Relaxed structures from a DFT study of gaseous ScO(OH); name: hydroxooxoscandium

They can include metastable forms and fragments. An ion may have rearranged or come apart. Learned potentials proposed many of the starting structures.

The neutral form of ScO(OH) (1 H, 2 O and 1 Sc atoms, singlet), relaxed in ωB97X-D3(BJ):
4
pbc="F F F"
Sc -0.28 0.977 0.167
O -1.731 0.976 -0.678
O 0.919 -0.519 0.361
H 1.091 -1.434 0.15

The cation of ScO(OH) (1 H, 2 O and 1 Sc atoms, charge +1, doublet), relaxed in ωB97X-D3(BJ):
4
pbc="F F F"
Sc -0.551 0.733 0.567
O -1.301 1.145 -1.086
O 0.622 -0.584 0.374
H 1.23 -1.294 0.145

The anion of ScO(OH) (1 H, 2 O and 1 Sc atoms, charge -1, doublet), relaxed in ωB97X-D3(BJ):
4
pbc="F F F"
Sc -0.231 1.053 0.22
O -1.664 0.826 -0.697
O 0.993 -0.497 0.413
H 0.902 -1.382 0.063
